Relaxed structures from a DFT study of these cases:
- an O vacancy with added S near the interface of amorphous SiO2 on amorphous InGaZnO4
- an O vacancy near the interface of amorphous SiO2 on amorphous InGaZnO4

They can include metastable forms and reference structures, such as a clean host or a free molecule. Learned potentials proposed many of the starting structures, and made any amorphous part.

A periodic cell (Ga20In20O149SSi35Zn20, charge +1, net moment 1 μB), relaxed in r2SCAN:
245
Lattice="11 0 0 0 11 0 0 0 26.3236" pbc="T T T"
O 6.873 4.529 0.009
Si 9.332 10.058 0.13
O 4.733 10.258 0.122
O 7.635 9.931 0.176
O 6.73 1.863 0.384
O 9.769 0.523 0.509
O 1.552 7.438 0.498
Zn 8.846 2.125 0.58
O 4.644 3.705 0.593
Zn 0.431 5.765 0.619
Ga 6.3 0.129 0.73
O 2.156 2.445 0.743
O 2.077 10.363 0.808
In 5.384 5.774 0.918
O 9.517 6 0.999
O 6.553 7.499 1.18
O 10.003 8.999 1.193
In 8.561 7.567 1.821
Ga 0.98 8.683 1.87
Zn 3.024 3.819 1.966
In 1.927 0.94 2.204
O 9.099 3.182 2.183
O 1.105 4.67 2.185
O 6.109 10.767 2.502
Zn 4.674 9.328 2.626
O 4.316 5.352 2.68
Ga 10.757 3.524 2.849
O 2.788 8.408 2.809
O 0.105 7.385 3.034
O 6.066 2.777 3.164
O 0.788 10.174 3.153
O 3.554 10.889 3.307
O 0.511 1.943 3.378
Zn 7.908 2.333 3.397
O 3.2 2.507 3.477
Zn 3.753 6.96 3.732
O 8.209 8.48 3.661
Ga 5.566 4.438 3.758
O 7.021 5.574 3.865
Zn 0.919 5.826 3.892
Zn 7.439 10.216 3.858
In 5.07 1.16 4.012
Ga 2.321 9.769 4.139
O 8.615 0.736 4.227
O 5.214 8.202 4.21
O 10.453 4.428 4.493
In 10.691 0.494 4.669
In 10.056 8.087 4.663
Zn 6.892 7.346 4.821
O 2.535 6.081 4.966
Ga 2.6 2.135 5.187
In 8.447 4.794 5.193
O 6.225 10.862 5.302
O 1.808 0.485 5.429
O 4.818 4.499 5.445
O 7.306 3.06 5.624
O 8.736 6.817 5.747
O 2.823 8.957 5.694
O 10.723 9.674 5.719
Zn 5.063 9.305 5.923
O 4.303 1.812 5.963
O 0.348 6.89 6.026
O 10.101 1.702 6.349
O 1.882 3.473 6.327
Zn 10.869 3.483 6.293
Ga 3.213 4.874 6.287
In 7.915 1.123 6.356
Ga 2.044 7.457 6.474
Ga 5.696 3.431 6.729
O 6.255 7.9 6.839
O 9.412 4.605 7.157
Ga 10.046 6.387 7.205
In 2.134 10.399 7.264
O 8.327 10.319 7.355
O 3.226 6.336 7.469
Zn 10.15 9.653 7.55
O 4.353 10.098 7.645
Ga 4.58 0.929 7.725
O 6.206 1.786 7.701
O 6.519 4.9 7.703
O 4.009 3.821 7.888
Ga 7.487 8.777 7.874
Zn 5.31 6.567 7.975
O 1.674 8.476 8.111
O 9.151 7.817 8.246
O 2.819 1.193 8.321
Zn 10.363 1.486 8.341
Ga 2.378 2.973 8.433
O 0.405 10.838 8.383
Ga 7.985 4.057 8.549
O 8.532 2.205 8.597
O 0.542 3.115 8.795
O 0.157 6.141 8.897
In 2.297 6.933 9.435
Ga 6.88 1.543 9.568
O 4.562 7.557 9.555
O 6.952 9.227 9.577
O 5.139 0.709 9.814
Zn 4.825 4.106 9.772
O 8.978 5.007 9.835
Ga 9.589 6.779 9.774
In 4.843 9.586 9.831
O 6.644 3.401 9.962
Ga 10.67 4.168 10.043
Zn 0.973 9.773 10.048
O 3.111 3.099 10.249
O 3.569 5.581 10.597
O 10.333 10.654 10.679
O 2.87 10.17 10.757
In 3.188 1.18 10.919
In 8.47 9.776 10.885
O 7.794 0.937 11.116
O 1.449 8.083 11.074
O 6.478 6.071 11.212
O 9.43 7.755 11.25
O 9.887 2.9 11.341
O 0.605 5.094 11.36
Ga 4.777 6.782 11.439
Zn 2.473 4.327 11.592
Ga 10.516 1.166 11.719
In 7.787 3.116 11.821
O 1.276 1.65 11.945
O 4.74 8.585 12.073
O 5.723 2.715 12.428
In 0.199 7.067 12.423
S 7.4 5.58 12.48
In 2.707 9.089 12.745
O 7.509 9.441 12.696
O 3.625 1.148 13.005
Zn 0.158 4.084 13.014
O 9.827 0.188 13.233
Zn 7.832 0.429 13.225
O 4.369 5.86 13.194
Zn 8.361 7.824 13.411
Si 5.102 1.644 13.526
O 2.189 4.437 13.504
O 5.948 0.242 13.62
O 2.07 7.136 13.556
O 10.239 8.52 13.642
Ga 5.747 9.318 13.562
O 10.202 5.683 13.696
O 8.197 2.317 13.835
O 1.23 10.318 13.76
In 1.751 1.505 14.012
Si 2.931 5.82 14.007
In 5.689 4.353 14.112
Si 10.643 10.02 14.066
O 10.838 2.628 14.163
O 6.594 7.961 14.547
O 4.014 9.379 14.506
O 5 2.556 14.835
Si 9.386 2.643 14.912
Si 9.711 5.595 15.248
O 9.053 4.139 15.457
O 8.597 6.761 15.486
O 3.292 5.762 15.577
O 10.207 10.196 15.611
O 6.275 5.47 15.658
Si 6.952 6.896 15.732
O 2.114 2.041 15.888
Si 3.99 9.776 16.105
O 9.475 1.65 16.172
O 0 5.757 16.185
O 5.294 10.697 16.301
O 2.663 10.579 16.546
Si 9.365 0.106 16.649
O 7.792 10.761 16.631
Si 2.432 1.098 17.139
O 4.359 3.846 17.065
Si 3.512 5.201 17.092
O 4.161 8.511 17.076
O 6.611 7.519 17.177
Si 6.409 0.26 17.312
O 6.267 1.872 17.396
O 2.024 4.963 17.706
Si 0.519 5.552 17.696
Si 4.926 2.624 17.94
Si 5.177 7.59 17.939
O 3.744 1.52 18.001
O 4.365 6.202 18.04
O 9.945 10.839 18.121
O 1.213 1.132 18.191
O 0.525 7.034 18.348
O 10.505 4.581 18.505
O 6.264 10.66 18.81
Si 10.896 0.783 19.029
O 9.993 2.098 19.324
O 5.332 3.18 19.41
O 5.592 8.178 19.393
O 2.545 8.142 19.7
Si 10.284 3.61 19.782
Si 1.097 7.413 19.798
Si 5.746 9.693 19.985
O 0.319 0.054 20.396
O 3.095 4.069 20.417
O 0.086 8.427 20.547
O 4.239 10.03 20.492
O 1.276 6.055 20.648
O 0.627 3.531 20.664
Si 4.675 3.914 20.672
O 9.08 4.168 20.733
O 5.233 5.423 20.888
Si 3.255 8.851 20.986
Si 1.742 4.584 21.104
Si 0.538 9.774 21.342
O 6.672 9.811 21.297
O 3.996 7.681 21.848
O 2.076 9.573 21.823
O 4.936 3.054 22.016
Si 4.98 6.428 22.128
Si 8.798 3.978 22.313
O 6.447 6.976 22.494
O 7.514 3.04 22.551
O 1.913 4.641 22.702
O 10.684 9.963 22.674
Si 6.652 10.384 22.832
O 5.992 0.859 22.88
O 8.866 8.062 22.888
Si 6.067 2.455 22.995
O 10.146 3.424 23.013
O 8.517 5.413 23.093
O 8.211 10.606 23.236
Si 7.832 6.896 23.276
O 4.358 5.534 23.361
Si 9.371 9.513 23.448
Si 2.905 5.013 23.904
O 5.935 9.394 23.868
O 5.745 2.905 24.522
Si 10.567 3.405 24.583
O 2.319 6.311 24.693
O 0.729 2.309 24.828
O 2.956 3.662 24.82
O 7.567 6.941 24.888
O 9.741 9.439 25.012
O 2.985 0.875 25.143
O 2.838 9.045 25.066
O 10.899 4.885 25.203
O 9.121 3.128 25.314
Si 2.237 2.323 25.442
In 8.701 5.231 25.622
In 6.123 8.441 25.635
Si 2.736 7.526 25.676
Si 3.143 10.424 25.902
Si 5.944 3.188 26.096
O 4.288 7.217 26.146

A periodic cell (Ga20In20O149SSi35Zn20, charge +1, net moment 1 μB), relaxed in r2SCAN:
245
Lattice="11 0 0 0 11 0 0 0 26.3236" pbc="T T T"
Si 9.322 10.088 0.106
O 4.745 10.291 0.078
O 7.629 9.974 0.177
O 6.727 1.898 0.403
O 9.772 0.557 0.451
O 1.553 7.478 0.503
Zn 8.844 2.154 0.589
O 4.646 3.754 0.573
Zn 0.453 5.79 0.57
Ga 6.285 0.162 0.719
O 2.162 2.504 0.722
O 2.088 10.419 0.802
In 5.407 5.806 0.912
O 9.546 6.028 0.981
O 6.633 7.487 1.154
O 10.008 9.044 1.175
In 8.629 7.579 1.877
Ga 0.931 8.731 1.874
Zn 3.014 3.88 1.956
In 1.9 1.004 2.182
O 9.07 3.231 2.174
O 1.084 4.738 2.18
O 6.067 10.802 2.487
O 4.315 5.416 2.672
Zn 4.63 9.386 2.656
Ga 10.717 3.612 2.843
O 2.733 8.46 2.811
O 10.994 7.477 3.066
O 0.745 10.247 3.138
O 6.03 2.851 3.165
O 0.485 2.027 3.344
O 3.52 10.942 3.308
Zn 7.882 2.47 3.448
O 3.17 2.554 3.442
Zn 3.692 7.005 3.73
O 8.183 8.555 3.662
Ga 5.57 4.519 3.765
Zn 7.423 10.296 3.837
O 7.03 5.639 3.891
Zn 0.835 5.913 3.88
In 5.041 1.22 3.991
Ga 2.269 9.837 4.127
O 8.577 0.827 4.225
O 5.159 8.243 4.229
O 10.393 4.527 4.481
In 10.659 0.602 4.65
Zn 6.862 7.421 4.834
In 9.995 8.179 4.759
O 2.446 6.143 4.94
Ga 2.563 2.213 5.156
In 8.43 4.931 5.318
O 6.194 10.921 5.269
O 1.765 0.565 5.399
O 4.792 4.587 5.438
O 7.308 3.154 5.596
O 2.688 9.022 5.686
O 8.636 6.944 5.823
O 10.564 9.839 5.765
O 4.265 1.895 5.924
Zn 5.059 9.356 5.926
O 0.248 7.01 6.079
In 7.922 1.207 6.344
O 10.111 1.839 6.314
O 1.869 3.561 6.275
Zn 10.867 3.631 6.29
Ga 3.175 4.963 6.262
Ga 1.961 7.522 6.485
Ga 5.655 3.491 6.706
O 6.225 7.962 6.878
O 9.456 4.753 7.243
In 2.017 10.48 7.238
O 3.229 6.441 7.395
Ga 10.029 6.6 7.441
O 8.147 10.485 7.52
O 6.146 1.835 7.618
Zn 10.022 9.803 7.629
O 4.272 10.142 7.563
Ga 4.52 0.964 7.666
O 6.52 4.904 7.706
O 3.989 3.915 7.888
Ga 7.518 8.779 7.909
Zn 5.312 6.61 8.009
O 1.628 8.59 8.146
O 2.759 1.253 8.247
Zn 10.371 1.636 8.329
O 9.228 8.068 8.267
Ga 2.401 3.038 8.441
O 0.33 10.959 8.439
O 8.501 2.227 8.465
Ga 7.954 4.032 8.572
O 0.46 6.109 8.684
O 0.567 3.212 8.777
Ga 6.854 1.468 9.395
In 2.314 6.982 9.391
O 4.401 7.61 9.493
Ga 10.815 4.684 9.616
O 6.878 9.023 9.639
O 5.061 0.701 9.685
In 4.8 9.601 9.728
Zn 4.886 4.143 9.802
O 8.975 5.013 9.8
O 6.655 3.283 9.98
Zn 0.925 9.66 9.968
O 3.16 3.063 10.241
O 3.466 5.581 10.592
O 6.267 5.997 10.57
O 2.853 10.105 10.705
O 10.324 10.383 10.829
O 7.637 0.688 10.878
In 3.106 1.122 10.877
Ga 8.039 6.161 10.904
In 8.383 9.664 10.931
O 1.396 8.019 11.074
O 0.511 5 11.312
Ga 4.766 6.724 11.344
O 9.721 2.535 11.434
Zn 2.364 4.268 11.523
O 9.073 7.516 11.52
Ga 10.558 0.922 11.823
O 1.256 1.637 11.936
In 7.691 2.59 11.87
O 4.746 8.479 12.055
In 0.153 6.938 12.341
O 5.704 2.593 12.546
Zn 10.627 3.818 12.598
In 2.693 8.975 12.707
S 7.727 4.973 12.84
O 7.557 9.455 12.858
O 3.579 1.04 12.957
O 4.483 5.701 13.136
O 9.893 0.04 13.39
O 2.115 6.897 13.427
O 2.365 4.177 13.461
Ga 5.743 9.161 13.544
Si 5.035 1.464 13.555
Zn 8.492 7.884 13.553
O 5.914 0.109 13.65
O 10.184 5.516 13.653
O 10.382 8.376 13.71
O 1.338 10.179 13.738
Zn 7.893 0.16 13.824
Si 3.013 5.635 13.917
In 1.891 1.968 13.972
O 8.193 2.063 14.061
O 10.837 2.669 14.126
Si 10.807 9.885 14.138
In 5.588 4.142 14.217
O 6.632 7.714 14.418
O 4.058 9.204 14.505
O 4.817 2.354 14.873
Si 9.464 2.53 14.988
Si 9.745 5.453 15.233
O 9.091 4.014 15.546
O 3.378 5.596 15.499
O 8.633 6.629 15.48
O 6.321 5.286 15.67
Si 6.978 6.723 15.673
O 10.343 10.026 15.699
O 2.022 2.017 15.955
O 0.054 5.681 16.127
Si 4.028 9.686 16.076
O 9.735 1.543 16.232
O 5.372 10.563 16.269
O 7.879 10.78 16.442
O 2.721 10.533 16.465
Si 9.489 0.004 16.661
Si 2.426 1.007 17.119
O 4.391 3.751 17.061
Si 3.556 5.114 17.052
O 6.614 7.445 17.066
O 4.167 8.455 17.098
Si 6.49 0.178 17.237
O 6.279 1.779 17.372
O 2.066 4.927 17.665
Si 0.557 5.511 17.65
Si 4.934 2.518 17.938
Si 5.217 7.517 17.893
O 3.746 1.425 17.984
O 4.417 6.122 17.983
O 1.233 0.913 18.203
O 9.89 10.749 18.192
O 0.554 7.002 18.282
O 10.547 4.553 18.48
O 6.447 10.535 18.722
Si 10.892 0.706 19.05
O 10.05 2.071 19.277
O 5.693 8.09 19.337
O 5.334 3.076 19.41
O 2.588 8.116 19.606
Si 1.142 7.39 19.726
Si 10.316 3.58 19.756
Si 5.845 9.617 19.907
O 4.321 9.983 20.338
O 3.11 4.008 20.416
O 0.259 0.041 20.464
O 0.149 8.405 20.498
O 1.332 6.032 20.571
O 0.642 3.52 20.665
Si 4.69 3.848 20.662
O 9.096 4.121 20.698
O 5.252 5.361 20.852
Si 3.317 8.835 20.872
Si 1.765 4.572 21.084
Si 0.593 9.732 21.334
O 6.715 9.778 21.25
O 4.042 7.664 21.747
O 2.163 9.586 21.717
O 4.948 3.012 22.02
Si 5.008 6.405 22.064
Si 8.813 3.964 22.284
O 6.476 6.955 22.416
O 7.527 3.033 22.536
O 1.921 4.696 22.681
O 10.81 9.827 22.721
Si 6.735 10.365 22.781
O 6.056 0.831 22.865
O 8.89 8.039 22.854
Si 6.093 2.429 22.993
O 10.154 3.417 22.999
O 8.534 5.405 23.042
O 8.313 10.604 23.111
Si 7.843 6.881 23.228
O 4.372 5.557 23.322
Si 9.421 9.477 23.417
O 6.061 9.367 23.837
Si 2.922 5.048 23.884
O 5.761 2.882 24.518
Si 10.57 3.427 24.57
O 2.358 6.337 24.709
O 0.739 2.34 24.815
O 2.972 3.69 24.786
O 7.563 6.925 24.837
O 9.698 9.426 25
O 2.994 0.914 25.128
O 2.837 9.079 25.065
O 10.907 4.918 25.168
O 9.133 3.16 25.318
Si 2.248 2.362 25.424
In 8.707 5.261 25.616
In 6.178 8.457 25.634
Si 2.752 7.565 25.691
Si 3.148 10.464 25.891
Si 5.946 3.213 26.088
O 4.306 7.274 26.173
O 6.88 4.55 26.312

A periodic cell (Ga20In20O149SSi35Zn20, charge +3, net moment 1 μB), relaxed in r2SCAN:
245
Lattice="11 0 0 0 11 0 0 0 26.3236" pbc="T T T"
O 4.736 10.2 0.131
Si 9.33 10.015 0.176
O 6.738 1.813 0.321
O 7.636 9.88 0.256
Zn 8.863 2.079 0.499
O 4.667 3.647 0.549
O 1.575 7.399 0.486
O 9.783 0.477 0.552
Zn 0.44 5.741 0.621
Ga 6.29 0.096 0.728
O 2.169 2.402 0.747
O 2.075 10.308 0.801
In 5.386 5.712 0.862
O 9.519 5.96 1.01
O 6.522 7.451 1.178
O 10.014 8.956 1.232
In 8.526 7.533 1.779
Ga 0.993 8.653 1.84
Zn 3.048 3.771 1.948
O 9.135 3.127 2.124
In 1.916 0.892 2.188
O 1.123 4.623 2.178
O 6.092 10.757 2.512
Zn 4.677 9.306 2.619
O 4.343 5.307 2.659
Ga 10.775 3.475 2.82
O 2.836 8.375 2.793
O 0.175 7.345 3.029
O 0.799 10.136 3.148
O 6.094 2.737 3.175
Zn 7.929 2.263 3.291
O 3.54 10.874 3.319
O 0.546 1.918 3.415
O 3.224 2.499 3.494
O 8.207 8.437 3.64
Ga 5.582 4.399 3.747
Zn 3.789 6.92 3.705
Zn 7.443 10.179 3.83
O 7.03 5.544 3.861
Zn 0.951 5.769 3.865
In 5.06 1.143 4.016
Ga 2.33 9.715 4.117
O 8.612 0.708 4.203
O 5.23 8.179 4.248
O 10.455 4.369 4.475
In 10.063 8.02 4.613
In 10.68 0.457 4.664
Zn 6.91 7.32 4.812
O 2.56 6.037 4.951
Ga 2.565 2.089 5.167
In 8.462 4.75 5.151
O 6.247 10.848 5.31
O 1.759 0.458 5.467
O 4.851 4.466 5.451
O 7.313 3.05 5.665
O 2.815 8.932 5.683
O 10.657 9.628 5.674
O 8.734 6.783 5.754
Zn 5.096 9.283 5.942
O 4.255 1.751 5.965
O 0.348 6.839 5.993
In 7.873 1.074 6.321
O 1.871 3.438 6.348
Zn 10.845 3.405 6.258
Ga 3.236 4.834 6.271
O 10.039 1.645 6.383
Ga 2.057 7.404 6.415
Ga 5.751 3.458 6.755
O 6.313 7.912 6.906
O 9.412 4.559 7.127
Ga 10.048 6.331 7.174
In 2.111 10.344 7.267
O 3.291 6.322 7.433
Zn 10.138 9.604 7.491
O 8.32 10.333 7.462
O 4.335 10.092 7.634
Ga 4.561 0.932 7.693
O 6.183 1.821 7.724
O 6.518 4.897 7.791
O 3.994 3.796 7.88
Zn 5.315 6.584 7.959
O 1.654 8.4 8.049
Ga 7.555 8.742 7.962
O 9.282 7.785 8.315
O 2.784 1.158 8.366
Zn 10.261 1.429 8.383
Ga 2.346 2.963 8.376
O 0.357 10.787 8.375
Ga 8.056 4.128 8.565
O 8.478 2.277 8.734
O 0.531 2.966 8.842
O 0.321 5.885 8.776
In 2.288 6.882 9.357
O 4.523 7.616 9.545
Ga 6.781 1.704 9.604
Zn 4.738 4.168 9.744
O 6.967 9.198 9.655
O 5.073 0.727 9.765
O 9.105 5.07 9.781
Ga 9.972 6.852 9.819
In 4.85 9.63 9.799
Ga 10.768 4.218 9.935
Zn 0.716 9.726 10.012
O 6.535 3.509 10.147
O 3.057 3.111 10.242
O 3.584 5.654 10.65
O 0.457 7.833 10.615
In 2.983 1.093 10.684
O 2.564 9.989 10.714
O 10.206 10.84 10.696
In 8.271 10.149 10.915
O 6.608 6.354 11.094
O 7.549 1.119 11.257
O 9.859 2.952 11.398
O 0.683 5.052 11.412
Ga 4.826 6.967 11.387
O 9.007 7.046 11.496
Zn 2.527 4.319 11.656
Ga 10.588 1.262 11.818
In 7.691 3.255 11.963
O 4.843 8.844 11.997
O 1.368 1.715 12.105
S 7.773 6.159 12.118
O 3.875 0.573 12.511
In 0.274 7.022 12.541
Zn 10.834 4.009 12.808
In 2.892 9.525 12.815
O 7.616 9.6 12.819
O 5.665 2.79 12.886
O 4.604 6.377 13.165
O 9.909 0.308 13.325
Si 4.929 1.402 13.426
O 2.17 7.361 13.385
Zn 7.889 0.563 13.457
O 10.347 8.638 13.521
O 2.792 4.618 13.569
Ga 5.809 9.373 13.586
O 10.197 5.657 13.712
Zn 8.461 8.137 13.797
O 6.018 0.291 13.887
O 8.309 2.436 13.893
Si 3.192 6.194 13.916
O 1.308 10.46 13.906
Si 10.727 10.111 14.104
In 1.81 1.664 14.22
O 10.937 2.803 14.238
In 4.871 4.043 14.477
O 3.957 2.086 14.564
O 6.586 8.023 14.614
O 4.085 9.431 14.577
O 6.431 5.246 14.911
Si 9.491 2.711 15.001
Si 9.717 5.605 15.273
O 8.538 6.731 15.404
O 3.478 6.058 15.539
Si 6.855 6.67 15.494
O 9.143 4.157 15.642
O 10.152 10.111 15.613
O 9.587 1.624 16.166
O 1.626 1.895 16.198
O 10.978 5.947 16.186
Si 4.047 9.777 16.191
O 5.346 10.669 16.441
Si 9.432 0.102 16.683
O 4.427 3.965 16.745
O 2.738 10.579 16.663
O 7.841 10.842 16.669
Si 3.491 5.327 17.02
O 6.442 6.95 17.018
O 4.223 8.438 17.048
O 6.233 1.96 17.24
Si 2.358 1.038 17.324
Si 6.464 0.34 17.355
O 2.011 4.928 17.483
Si 0.53 5.593 17.663
Si 4.927 2.748 17.81
O 3.714 1.717 17.921
Si 5.201 7.488 17.91
O 4.247 6.184 18.148
O 10.052 10.813 18.123
O 0.651 7.032 18.368
O 10.547 4.598 18.463
O 1.401 0.877 18.604
O 6.381 10.836 18.887
Si 10.902 0.725 19.166
O 10.048 2.103 19.244
O 5.338 3.432 19.2
O 5.826 8.233 19.2
Si 10.326 3.609 19.738
O 2.639 8.121 19.715
Si 1.196 7.396 19.834
Si 5.874 9.706 19.936
O 3.134 4.027 20.396
O 4.349 9.999 20.387
O 0.031 0.032 20.605
O 0.673 3.506 20.605
Si 4.726 3.983 20.593
O 0.187 8.405 20.583
O 9.137 4.167 20.703
O 1.36 6.025 20.659
O 5.212 5.506 20.849
Si 3.328 8.897 20.968
Si 1.784 4.537 21.097
O 6.755 9.735 21.278
Si 0.567 9.75 21.421
O 2.161 9.707 21.732
O 5.102 3.044 21.848
O 4.054 7.751 21.88
Si 4.985 6.452 22.142
Si 8.871 3.97 22.29
O 7.62 2.997 22.531
O 6.46 6.945 22.533
O 1.93 4.556 22.695
O 6.088 0.834 22.792
O 10.855 9.764 22.847
Si 6.769 10.364 22.796
Si 6.154 2.43 22.913
O 8.889 8.021 22.895
O 10.231 3.438 22.982
O 8.548 5.386 23.085
O 8.344 10.588 23.153
O 4.348 5.506 23.325
Si 7.857 6.862 23.29
Si 9.431 9.446 23.482
Si 2.909 4.972 23.894
O 6.065 9.417 23.881
O 5.765 2.875 24.435
Si 10.606 3.379 24.561
O 2.313 6.277 24.663
O 0.751 2.27 24.827
O 2.973 3.631 24.824
O 7.597 6.903 24.905
O 2.85 9.008 25.047
O 9.686 9.371 25.066
O 3.007 0.837 25.154
O 10.922 4.847 25.221
O 9.142 3.09 25.253
Si 2.258 2.286 25.441
In 8.729 5.186 25.615
Si 2.746 7.485 25.647
In 6.14 8.406 25.622
Si 3.149 10.378 25.896
Si 5.957 3.14 26.02
O 4.303 7.165 26.096
O 6.887 4.478 26.278

A periodic cell (Ga20In20O149SSi35Zn20, charge +4), relaxed in HSE06:
245
Lattice="11 0 0 0 11 0 0 0 26.3236" pbc="T T T"
O 4.732 10.212 0.115
Si 9.331 10.014 0.151
O 6.735 1.815 0.336
O 7.64 9.872 0.266
Zn 8.883 2.075 0.439
O 9.786 0.47 0.52
O 1.594 7.403 0.492
O 4.678 3.654 0.552
Zn 0.433 5.756 0.596
Ga 6.285 0.089 0.71
O 2.179 2.381 0.745
In 5.386 5.709 0.849
O 2.09 10.296 0.807
O 9.511 5.984 0.996
O 6.529 7.44 1.145
O 10.027 8.964 1.21
In 8.52 7.569 1.717
Ga 1.006 8.671 1.816
Zn 3.064 3.752 1.94
O 9.173 3.107 2.086
In 1.924 0.881 2.18
O 1.128 4.62 2.167
O 6.083 10.76 2.503
Zn 4.679 9.322 2.632
O 4.376 5.311 2.667
Ga 10.794 3.468 2.804
O 2.872 8.38 2.801
O 0.219 7.368 3.032
O 0.818 10.141 3.142
Zn 7.944 2.25 3.21
O 6.113 2.726 3.239
O 3.531 10.892 3.345
O 0.566 1.914 3.409
O 3.239 2.511 3.516
O 8.222 8.44 3.596
Zn 3.807 6.918 3.715
Ga 5.581 4.39 3.768
Zn 0.981 5.773 3.826
Zn 7.463 10.196 3.796
O 7.033 5.519 3.889
In 5.058 1.14 4.029
Ga 2.336 9.7 4.107
O 8.62 0.73 4.19
O 5.243 8.187 4.285
O 10.454 4.363 4.46
In 10.685 0.469 4.646
In 10.068 8.016 4.575
Zn 6.935 7.321 4.751
O 2.563 6.037 4.967
In 8.481 4.754 5.142
Ga 2.566 2.074 5.171
O 6.275 10.866 5.302
O 1.728 0.47 5.501
O 4.854 4.451 5.477
O 10.574 9.646 5.624
O 7.341 3.086 5.738
O 8.746 6.792 5.725
O 2.783 8.948 5.691
O 4.239 1.718 5.972
O 0.351 6.886 6.005
Zn 5.152 9.3 5.965
Zn 10.854 3.412 6.232
In 7.875 1.089 6.289
Ga 3.237 4.828 6.279
O 10.034 1.655 6.373
O 1.879 3.432 6.357
Ga 2.067 7.409 6.418
Ga 5.772 3.482 6.788
O 6.345 7.946 6.969
O 9.434 4.598 7.116
Ga 10.046 6.369 7.157
In 2.119 10.348 7.276
O 3.301 6.323 7.436
Zn 10.129 9.653 7.445
O 8.316 10.375 7.483
O 4.338 10.1 7.64
Ga 4.553 0.936 7.699
O 6.168 1.832 7.732
O 3.981 3.794 7.897
O 6.508 4.9 7.854
Zn 5.322 6.618 7.965
Ga 7.586 8.778 8.003
O 1.69 8.407 8.065
O 9.302 7.794 8.322
O 2.779 1.151 8.389
Zn 10.261 1.446 8.359
Ga 2.345 2.95 8.383
O 0.352 10.777 8.382
Ga 8.096 4.15 8.529
O 8.474 2.314 8.731
O 0.351 5.894 8.784
O 0.537 2.967 8.856
In 2.292 6.882 9.34
Ga 6.776 1.73 9.585
O 4.524 7.653 9.559
O 7.005 9.239 9.692
O 5.061 0.721 9.76
Zn 4.73 4.152 9.754
O 9.133 5.072 9.762
Ga 10.003 6.845 9.815
In 4.884 9.648 9.802
Ga 10.774 4.212 9.947
Zn 0.706 9.726 10.027
O 6.502 3.494 10.203
O 3.046 3.104 10.259
O 3.568 5.688 10.622
O 0.476 7.817 10.632
In 2.985 1.093 10.697
O 10.183 10.823 10.726
O 2.535 10.008 10.751
In 8.252 10.186 10.992
O 6.617 6.378 11.085
O 7.524 1.123 11.216
O 9.842 2.933 11.414
O 0.676 5.037 11.422
Ga 4.839 6.995 11.376
O 9.015 7.042 11.466
Zn 2.534 4.35 11.65
Ga 10.576 1.248 11.847
In 7.661 3.186 11.979
O 4.847 8.881 11.985
O 1.358 1.672 12.116
S 7.79 6.165 12.084
O 3.889 0.574 12.5
In 0.274 7.022 12.557
Zn 10.789 4.012 12.812
In 2.902 9.542 12.823
O 5.675 2.779 12.938
O 7.621 9.607 12.868
O 4.608 6.455 13.144
O 9.903 0.284 13.347
Si 4.924 1.393 13.437
O 2.171 7.36 13.363
O 2.863 4.637 13.548
O 10.341 8.624 13.529
Zn 7.899 0.521 13.639
Ga 5.799 9.358 13.598
O 10.204 5.663 13.721
Zn 8.452 8.109 13.817
O 6.003 0.278 13.896
O 8.324 2.416 13.9
Si 3.221 6.218 13.905
O 1.301 10.437 13.91
Si 10.725 10.088 14.123
In 1.79 1.633 14.228
O 10.941 2.792 14.228
In 4.843 4.008 14.526
O 3.925 2.068 14.55
O 6.574 8.005 14.612
O 4.08 9.428 14.576
O 6.387 5.238 14.893
Si 9.507 2.701 15.007
Si 9.711 5.6 15.28
O 8.512 6.702 15.388
O 3.486 6.058 15.526
Si 6.832 6.648 15.487
O 9.152 4.145 15.632
O 10.14 10.095 15.625
O 9.606 1.608 16.16
O 1.615 1.858 16.193
O 10.951 5.964 16.201
Si 4.048 9.768 16.195
O 5.343 10.664 16.438
O 7.83 10.875 16.64
Si 9.427 0.096 16.695
O 2.738 10.56 16.663
O 4.397 3.959 16.752
Si 3.479 5.34 17.015
O 6.442 6.928 17.012
O 4.239 8.427 17.036
O 6.202 1.959 17.246
Si 2.344 1.012 17.326
Si 6.452 0.343 17.356
O 1.996 4.957 17.465
Si 0.511 5.602 17.673
Si 4.897 2.741 17.825
O 3.688 1.709 17.92
Si 5.211 7.479 17.906
O 4.247 6.184 18.138
O 10.022 10.803 18.138
O 0.618 7.03 18.39
O 10.545 4.582 18.455
O 1.382 0.837 18.595
O 6.388 10.823 18.877
Si 10.891 0.708 19.175
O 10.054 2.092 19.24
O 5.307 3.422 19.208
O 5.84 8.229 19.186
Si 10.323 3.599 19.733
O 2.619 8.111 19.716
Si 1.179 7.39 19.851
Si 5.873 9.697 19.927
O 3.125 4.022 20.433
O 4.344 9.979 20.359
O 0.026 0.02 20.611
O 0.666 3.506 20.602
Si 4.716 3.974 20.609
O 0.18 8.399 20.603
O 9.125 4.15 20.685
O 1.35 6.019 20.668
O 5.211 5.494 20.85
Si 3.322 8.889 20.956
Si 1.768 4.534 21.112
O 6.743 9.739 21.271
Si 0.57 9.745 21.429
O 2.164 9.706 21.726
O 5.108 3.036 21.855
O 4.051 7.747 21.864
Si 4.974 6.446 22.134
Si 8.865 3.966 22.273
O 7.623 2.991 22.529
O 6.443 6.94 22.54
O 1.902 4.557 22.71
O 6.095 0.831 22.801
Si 6.775 10.365 22.786
Si 6.161 2.425 22.916
O 8.881 8.017 22.872
O 10.862 9.756 22.856
O 10.229 3.447 22.963
O 8.541 5.385 23.051
O 8.351 10.583 23.127
O 4.325 5.505 23.31
Si 7.855 6.854 23.264
Si 9.428 9.436 23.461
Si 2.898 4.965 23.893
O 6.085 9.423 23.882
O 5.778 2.868 24.441
Si 10.601 3.404 24.538
O 2.317 6.261 24.686
O 0.737 2.295 24.838
O 2.97 3.622 24.823
O 7.605 6.893 24.882
O 2.852 9.001 25.048
O 9.658 9.353 25.048
O 2.976 0.826 25.145
O 9.136 3.12 25.225
O 10.902 4.868 25.204
Si 2.247 2.281 25.434
In 8.723 5.197 25.607
Si 2.756 7.481 25.646
In 6.147 8.389 25.593
Si 3.147 10.374 25.886
Si 5.964 3.141 26.02
O 4.313 7.162 26.089
O 6.888 4.479 26.282
